Relaxed structures: Pnma PdGe(101) on P63/mmc Ti2AlN(0001)

3 cells of PdGe(101) on 12 of Ti2AlN(0001), with [10-1] along [1-210]; the film is strained by +4.5% and −2.4% in the plane and +0.1% along its normal. The learned potential PET-MAD placed the film on the substrate, for up to three pairs of terminations. DFT then relaxed up to 6 Å on each side of the interface, with the rest of the substrate held and the rest of the film rigid, and the same atoms of each slab alone.

The interface (24 Al, 36 Ge, 24 N, 36 Pd and 48 Ti atoms), relaxed in r2SCAN+rVV10:
168
Lattice="-4.4627 -7.7296 0 8.9254 -5.1531 0 0 0 38.4" pbc="T T F"
Al 4.464 -11.168 6.871
Al 0.001 -8.591 6.871
Al 2.976 -8.591 6.871
Al 5.951 -8.591 6.871
Al -1.486 -6.015 6.871
Al 1.489 -6.015 6.871
Al 4.464 -6.015 6.871
Al 7.439 -6.015 6.871
Al 0.001 -3.438 6.871
Al 2.976 -3.438 6.871
Al 5.951 -3.438 6.871
Al 1.489 -0.862 6.871
Ti 1.487 -9.448 9.099
Ti 4.462 -9.448 9.099
Ti -2.975 -6.872 9.099
Ti 0 -6.872 9.099
Ti 2.975 -6.872 9.099
Ti 5.95 -6.872 9.099
Ti -1.488 -4.295 9.099
Ti 1.487 -4.295 9.099
Ti 4.462 -4.295 9.099
Ti 7.438 -4.295 9.099
Ti 0 -1.719 9.099
Ti 2.975 -1.719 9.099
N 2.974 -10.305 10.27
N 5.949 -10.305 10.27
N -1.489 -7.729 10.27
N 1.486 -7.729 10.27
N 4.462 -7.729 10.27
N 7.437 -7.729 10.27
N -0.001 -5.152 10.27
N 2.974 -5.152 10.27
N 5.949 -5.152 10.27
N 8.924 -5.152 10.27
N 1.486 -2.576 10.27
N 4.462 -2.576 10.27
Ti 4.462 -11.165 11.432
Ti -0.001 -8.588 11.432
Ti 2.974 -8.588 11.432
Ti 5.949 -8.588 11.432
Ti -1.489 -6.012 11.432
Ti 1.487 -6.012 11.432
Ti 4.462 -6.012 11.432
Ti 7.437 -6.012 11.432
Ti -0.001 -3.435 11.432
Ti 2.974 -3.435 11.432
Ti 5.949 -3.435 11.432
Ti 1.487 -0.859 11.432
Al 1.488 -9.447 13.638
Al 4.463 -9.447 13.638
Al -2.975 -6.871 13.638
Al 0 -6.871 13.638
Al 2.975 -6.871 13.638
Al 5.95 -6.871 13.638
Al -1.488 -4.294 13.638
Al 1.488 -4.294 13.638
Al 4.463 -4.294 13.638
Al 7.438 -4.294 13.638
Al 0 -1.718 13.638
Al 2.975 -1.718 13.638
Ti 0 -8.576 15.843
Ti 4.453 -6.006 15.849
Ti 2.963 -3.437 15.834
Ti 1.504 -11.166 15.878
Ti 4.455 -11.172 15.914
Ti -2.991 -8.572 15.874
Ti 2.975 -8.596 15.866
Ti 5.954 -8.593 15.873
Ti -1.503 -5.997 15.887
Ti 1.48 -6.007 15.867
Ti 7.447 -5.992 15.878
Ti -0.015 -3.445 15.877
N -0.008 -10.289 16.985
N -1.479 -7.717 17.025
N 1.505 -7.735 17.016
N 4.444 -7.735 17.008
N 7.441 -7.719 17.024
N 2.978 -5.15 17.03
N 5.957 -5.132 17.047
N 1.492 -2.587 17.001
N 4.463 -12.871 17.096
N 2.977 -10.322 17.093
N 5.943 -10.31 17.07
N -0.035 -5.166 17.07
Ti 5.914 -6.854 18.109
Ti 4.454 -4.254 18.135
Ti 2.991 -1.728 18.111
Ti 1.475 -9.454 18.153
Ti 4.454 -9.421 18.193
Ti 0.029 -6.897 18.163
Ti 2.987 -6.887 18.211
Ti 1.469 -4.309 18.166
Ti 0.031 -1.728 18.182
Ti -2.94 -6.876 18.279
Ti -1.532 -4.275 18.282
Ti 7.44 -4.323 18.326
Ge 7.349 -6.905 20.153
Ge 4.427 -5.658 20.2
Ge 2.475 -3.106 20.195
Ge 2.535 -8.507 20.34
Ge -0.876 -5.981 20.338
Ge 5.423 -10.533 20.394
Pd 1.153 -10.798 20.503
Pd 5.081 -8.025 20.498
Pd 1.798 -5.877 20.495
Pd -0.004 -3.64 20.506
Pd -1.139 -8.484 20.555
Pd -4.261 -7.728 20.626
Ge 7.16 -4.315 22.223
Pd 3.922 -9.791 22.377
Pd 1.072 -8.117 22.384
Pd -2.118 -6.436 22.423
Pd 7.74 -6.88 22.532
Pd 4.665 -5.04 22.538
Ge 4.203 -2.497 22.544
Pd 1.88 -3.523 22.559
Ge 1.337 -1.011 22.62
Ge -0.665 -4.208 23.03
Ge 5.272 -7.559 23.053
Ge 2.264 -5.959 23.088
Ge -0.329 -6.92 24.125
Ge 5.6 -10.314 24.162
Ge 2.695 -8.627 24.178
Ge 8.211 -5.863 24.782
Ge 5.284 -4.147 24.802
Ge 2.291 -2.463 24.828
Pd 3.238 -11.089 24.977
Pd 0.286 -9.362 24.995
Pd 6.935 -8.117 24.977
Pd -2.734 -7.645 24.996
Pd 3.979 -6.397 24.976
Pd 0.973 -4.713 24.995
Pd 5.667 -10.32 26.63
Pd 2.691 -8.603 26.63
Pd -0.284 -6.885 26.63
Pd 6.409 -5.611 26.604
Pd 3.433 -3.893 26.604
Pd 0.458 -2.176 26.604
Ge 5.127 -7.825 26.803
Ge 2.152 -6.107 26.803
Ge -0.823 -4.389 26.803
Ge 3.239 -11.094 27.438
Ge 0.264 -9.376 27.438
Ge -2.711 -7.658 27.438
Ge 8.093 -6.127 28.423
Ge 5.117 -4.409 28.423
Ge 2.142 -2.692 28.423
Ge 6.184 -9.425 29.077
Ge 3.208 -7.707 29.077
Pd 5.681 -6.861 29.14
Ge 0.233 -5.989 29.077
Pd 2.706 -5.143 29.14
Pd -0.269 -3.426 29.14
Pd 4.894 -11.663 29.24
Pd 1.919 -9.945 29.24
Pd -1.056 -8.228 29.24
Pd 4.365 -9.14 30.701
Pd 1.39 -7.423 30.701
Pd -1.586 -5.705 30.701
Pd 8.048 -6.205 30.837
Pd 5.073 -4.488 30.837
Pd 2.098 -2.77 30.837
Ge 3.07 -11.392 31.106
Ge 0.095 -9.675 31.106
Ge -2.88 -7.957 31.106
Ge 5.602 -7.01 31.599
Ge 2.627 -5.292 31.599
Ge -0.349 -3.575 31.599

The strained slab of Pnma PdGe(101) alone (36 Ge and 36 Pd atoms), relaxed in r2SCAN+rVV10:
72
Lattice="-4.4627 -7.7296 0 8.9254 -5.1531 0 0 0 25.6" pbc="T T F"
Ge 7.758 -6.709 6.995
Ge 4.811 -5.077 7.005
Ge 1.807 -3.257 7.007
Ge 5.813 -10.095 7.473
Ge 2.865 -8.284 7.493
Ge -0.175 -6.639 7.483
Pd 5.382 -7.568 7.741
Pd 2.223 -5.739 7.736
Pd -0.65 -4.078 7.736
Pd 4.52 -12.299 7.86
Pd 1.542 -10.576 7.859
Pd -1.446 -8.841 7.865
Pd 3.965 -9.784 9.32
Pd 1.016 -8.089 9.325
Pd -1.991 -6.368 9.348
Pd 7.666 -6.846 9.479
Pd 4.662 -5.142 9.465
Ge 7.146 -4.289 9.49
Pd 1.698 -3.395 9.482
Ge 4.175 -2.575 9.489
Ge 1.194 -0.856 9.519
Ge 5.238 -7.594 10.169
Ge 2.254 -5.875 10.162
Ge -0.716 -4.167 10.166
Ge -0.311 -6.924 11.149
Ge 5.623 -10.345 11.152
Ge 2.664 -8.632 11.153
Ge 8.208 -5.881 11.794
Ge 5.23 -4.168 11.786
Ge 2.263 -2.446 11.796
Pd 3.197 -11.115 11.965
Pd 0.237 -9.399 11.967
Pd 6.926 -8.106 12.004
Pd -2.745 -7.676 11.976
Pd 3.945 -6.386 12.005
Pd 0.974 -4.673 12.008
Pd 5.633 -10.336 13.635
Pd 2.658 -8.619 13.635
Pd -0.317 -6.901 13.635
Pd 6.375 -5.627 13.609
Pd 3.4 -3.91 13.609
Pd 0.425 -2.192 13.609
Ge 5.094 -7.841 13.809
Ge 2.119 -6.123 13.809
Ge -0.857 -4.405 13.809
Ge 3.206 -11.11 14.443
Ge 0.231 -9.392 14.443
Ge -2.744 -7.675 14.443
Ge 8.059 -6.143 15.429
Ge 5.084 -4.426 15.429
Ge 2.109 -2.708 15.429
Ge 6.15 -9.441 16.082
Ge 3.175 -7.723 16.082
Pd 5.648 -6.877 16.145
Ge 0.2 -6.005 16.082
Pd 2.673 -5.16 16.145
Pd -0.302 -3.442 16.145
Pd 4.861 -11.679 16.246
Pd 1.885 -9.961 16.246
Pd -1.09 -8.244 16.246
Pd 4.331 -9.157 17.707
Pd 1.356 -7.439 17.707
Pd -1.619 -5.721 17.707
Pd 8.015 -6.222 17.843
Pd 5.04 -4.504 17.843
Pd 2.065 -2.786 17.843
Ge 3.037 -11.409 18.111
Ge 0.061 -9.691 18.111
Ge -2.914 -7.973 18.111
Ge 5.568 -7.026 18.604
Ge 2.593 -5.309 18.604
Ge -0.382 -3.591 18.604

The interface (24 Al, 36 Ge, 24 N, 36 Pd and 48 Ti atoms), relaxed in r2SCAN+rVV10:
168
Lattice="-4.4627 -7.7296 0 8.9254 -5.1531 0 0 0 38.4" pbc="T T F"
Al 4.464 -11.168 7.037
Al 0.001 -8.591 7.037
Al 2.976 -8.591 7.037
Al 5.951 -8.591 7.037
Al -1.486 -6.015 7.037
Al 1.489 -6.015 7.037
Al 4.464 -6.015 7.037
Al 7.439 -6.015 7.037
Al 0.001 -3.438 7.037
Al 2.976 -3.438 7.037
Al 5.951 -3.438 7.037
Al 1.489 -0.862 7.037
Ti 1.487 -9.448 9.265
Ti 4.462 -9.448 9.265
Ti -2.975 -6.872 9.265
Ti 0 -6.872 9.265
Ti 2.975 -6.872 9.265
Ti 5.95 -6.872 9.265
Ti -1.488 -4.295 9.265
Ti 1.487 -4.295 9.265
Ti 4.462 -4.295 9.265
Ti 7.438 -4.295 9.265
Ti 0 -1.719 9.265
Ti 2.975 -1.719 9.265
N 2.974 -10.305 10.437
N 5.949 -10.305 10.437
N -1.489 -7.729 10.437
N 1.486 -7.729 10.437
N 4.462 -7.729 10.437
N 7.437 -7.729 10.437
N -0.001 -5.152 10.437
N 2.974 -5.152 10.437
N 5.949 -5.152 10.437
N 8.924 -5.152 10.437
N 1.486 -2.576 10.437
N 4.462 -2.576 10.437
Ti 4.462 -11.165 11.598
Ti -0.001 -8.588 11.598
Ti 2.974 -8.588 11.598
Ti 5.949 -8.588 11.598
Ti -1.489 -6.012 11.598
Ti 1.487 -6.012 11.598
Ti 4.462 -6.012 11.598
Ti 7.437 -6.012 11.598
Ti -0.001 -3.435 11.598
Ti 2.974 -3.435 11.598
Ti 5.949 -3.435 11.598
Ti 1.487 -0.859 11.598
Al 1.488 -9.447 13.804
Al 4.463 -9.447 13.804
Al -2.975 -6.871 13.804
Al 0 -6.871 13.804
Al 2.975 -6.871 13.804
Al 5.95 -6.871 13.804
Al -1.488 -4.294 13.804
Al 1.488 -4.294 13.804
Al 4.463 -4.294 13.804
Al 7.438 -4.294 13.804
Al 0 -1.718 13.804
Al 2.975 -1.718 13.804
Ti 2.963 -8.601 16.025
Ti 5.964 -8.606 15.999
Ti -1.488 -6.018 16.022
Ti 1.495 -6.018 16.016
Ti 4.458 -6.009 16.019
Ti 7.458 -5.99 16.049
Ti 0.005 -3.427 16.049
Ti 5.956 -3.441 16.05
Ti 4.461 -11.185 16.052
Ti -0.01 -8.604 16.053
Ti 2.973 -3.431 16.058
Ti 1.494 -0.871 16.066
N 4.459 -7.752 17.132
N 2.961 -10.317 17.22
N -1.468 -7.757 17.213
N 1.495 -7.726 17.197
N -2.967 -5.171 17.196
N 2.99 -5.16 17.193
N -0.011 -5.145 17.18
N 5.975 -5.138 17.196
N -1.476 -2.569 17.199
N 4.446 -2.59 17.219
N -4.452 -7.714 17.266
N 1.478 -2.588 17.253
Ti 5.946 -6.884 18.236
Ti 4.467 -9.449 18.287
Ti 0.017 -6.847 18.313
Ti -1.516 -4.285 18.349
Ti 1.473 -4.34 18.337
Ti 1.449 -9.437 18.357
Ti -2.904 -6.906 18.379
Ti 3.019 -6.88 18.351
Ti 4.492 -4.303 18.363
Ti -0.006 -1.702 18.407
Ti 2.988 -11.998 18.47
Ti 2.97 -1.762 18.468
Ge 5.27 -8.229 20.443
Pd 5.33 -10.8 20.548
Pd 2.901 -9.227 20.543
Pd 3.087 -4.644 20.527
Pd 0.358 -3.241 20.505
Pd -0.537 -7.995 20.555
Ge 1.81 -6.866 20.601
Pd 6.449 -6.035 20.574
Ge -1.006 -5.447 20.554
Ge 0.344 -10.361 20.656
Ge -3.049 -8.421 20.671
Ge 3.117 -11.682 21.215
Ge 4.878 -5.09 22.22
Ge -0.819 -1.767 22.175
Ge 2.022 -3.336 22.288
Ge 0.054 -6.796 22.785
Ge 3.141 -8.341 22.889
Ge -2.846 -4.949 22.857
Pd 1.72 -10.52 22.97
Pd 5.612 -7.576 22.978
Pd -4.051 -7.244 22.969
Pd 2.447 -5.88 23.039
Pd -0.402 -4.285 23.045
Pd -1.235 -8.994 23.095
Pd 4.222 -9.883 24.645
Pd 1.268 -8.131 24.638
Pd -1.709 -6.412 24.643
Pd 4.966 -5.116 24.676
Pd 1.996 -3.401 24.725
Pd -0.936 -1.7 24.654
Ge 7.42 -4.338 24.751
Ge 4.459 -2.605 24.848
Ge 1.473 -0.875 24.853
Ge 5.543 -7.59 25.476
Ge 2.568 -5.872 25.476
Ge -0.407 -4.154 25.476
Ge 2.958 -8.639 26.445
Ge -0.017 -6.921 26.445
Ge -2.992 -5.204 26.445
Ge 5.523 -4.19 27.095
Ge 2.548 -2.472 27.095
Ge -0.427 -0.755 27.095
Pd 3.511 -11.11 27.231
Pd 0.536 -9.392 27.231
Pd -2.439 -7.675 27.231
Pd 4.248 -6.398 27.283
Pd 1.273 -4.68 27.283
Pd -1.702 -2.962 27.283
Pd 2.966 -8.619 28.87
Pd -0.009 -6.901 28.87
Pd 6.682 -5.617 28.868
Pd -2.984 -5.184 28.87
Pd 3.707 -3.899 28.868
Pd 0.732 -2.181 28.868
Ge 5.374 -7.887 29.119
Ge 2.399 -6.169 29.119
Ge -0.576 -4.452 29.119
Ge 3.467 -11.195 29.706
Ge 0.492 -9.477 29.706
Ge -2.483 -7.76 29.706
Ge 5.386 -4.429 30.891
Ge 2.411 -2.711 30.891
Ge -0.564 -0.994 30.891
Pd 2.212 -9.934 31.319
Pd -0.763 -8.216 31.319
Pd 5.902 -6.966 31.297
Pd -3.738 -6.499 31.319
Pd 2.926 -5.248 31.297
Pd -0.049 -3.53 31.297
Ge 3.476 -7.739 31.41
Ge 0.501 -6.021 31.41
Ge -2.474 -4.303 31.41

The strained slab of Pnma PdGe(101) alone (36 Ge and 36 Pd atoms), relaxed in r2SCAN+rVV10:
72
Lattice="-4.4627 -7.7296 0 8.9254 -5.1531 0 0 0 24" pbc="T T F"
Pd 2.596 -9.311 6.608
Ge 5.017 -8.552 6.608
Pd -0.38 -7.593 6.608
Ge 2.042 -6.834 6.608
Pd 6.285 -6.356 6.629
Pd -3.355 -5.875 6.608
Ge -0.933 -5.117 6.608
Pd 3.31 -4.638 6.629
Pd 0.335 -2.92 6.629
Ge 3.107 -11.861 7.043
Ge 0.131 -10.143 7.043
Ge -2.844 -8.425 7.043
Ge 5.035 -5.085 8.247
Ge 2.06 -3.368 8.247
Ge -0.915 -1.65 8.247
Ge 3.115 -8.411 8.843
Ge 0.14 -6.693 8.843
Ge -2.835 -4.975 8.843
Pd 1.829 -10.638 9.06
Pd -1.146 -8.92 9.06
Pd 5.53 -7.663 9.093
Pd -4.121 -7.203 9.06
Pd 2.555 -5.946 9.093
Pd -0.42 -4.228 9.093
Pd 4.246 -9.89 10.687
Pd 1.27 -8.172 10.687
Pd -1.705 -6.455 10.687
Pd 4.982 -5.176 10.726
Pd 2.007 -3.459 10.726
Pd -0.969 -1.741 10.726
Ge 7.433 -4.367 10.853
Ge 4.458 -2.649 10.853
Ge 1.483 -0.931 10.853
Ge 5.547 -7.631 11.513
Ge 2.572 -5.913 11.513
Ge -0.403 -4.196 11.513
Ge 2.961 -8.681 12.482
Ge -0.014 -6.963 12.482
Ge -2.989 -5.245 12.482
Ge 5.526 -4.232 13.133
Ge 2.551 -2.514 13.133
Ge -0.424 -0.796 13.133
Pd 3.514 -11.152 13.268
Pd 0.539 -9.434 13.268
Pd -2.436 -7.716 13.268
Pd 4.251 -6.439 13.32
Pd 1.276 -4.722 13.32
Pd -1.699 -3.004 13.32
Pd 2.969 -8.661 14.907
Pd -0.006 -6.943 14.907
Pd 6.685 -5.658 14.905
Pd -2.981 -5.225 14.907
Pd 3.71 -3.941 14.905
Pd 0.735 -2.223 14.905
Ge 5.378 -7.929 15.156
Ge 2.402 -6.211 15.156
Ge -0.573 -4.493 15.156
Ge 3.47 -11.237 15.743
Ge 0.495 -9.519 15.743
Ge -2.48 -7.801 15.743
Ge 5.39 -4.471 16.929
Ge 2.415 -2.753 16.929
Ge -0.56 -1.035 16.929
Pd 5.905 -7.007 17.335
Pd 2.93 -5.29 17.335
Pd -0.045 -3.572 17.335
Pd 2.215 -9.976 17.357
Pd -0.76 -8.258 17.357
Ge 3.48 -7.78 17.447
Pd -3.735 -6.54 17.357
Ge 0.504 -6.063 17.447
Ge -2.471 -4.345 17.447
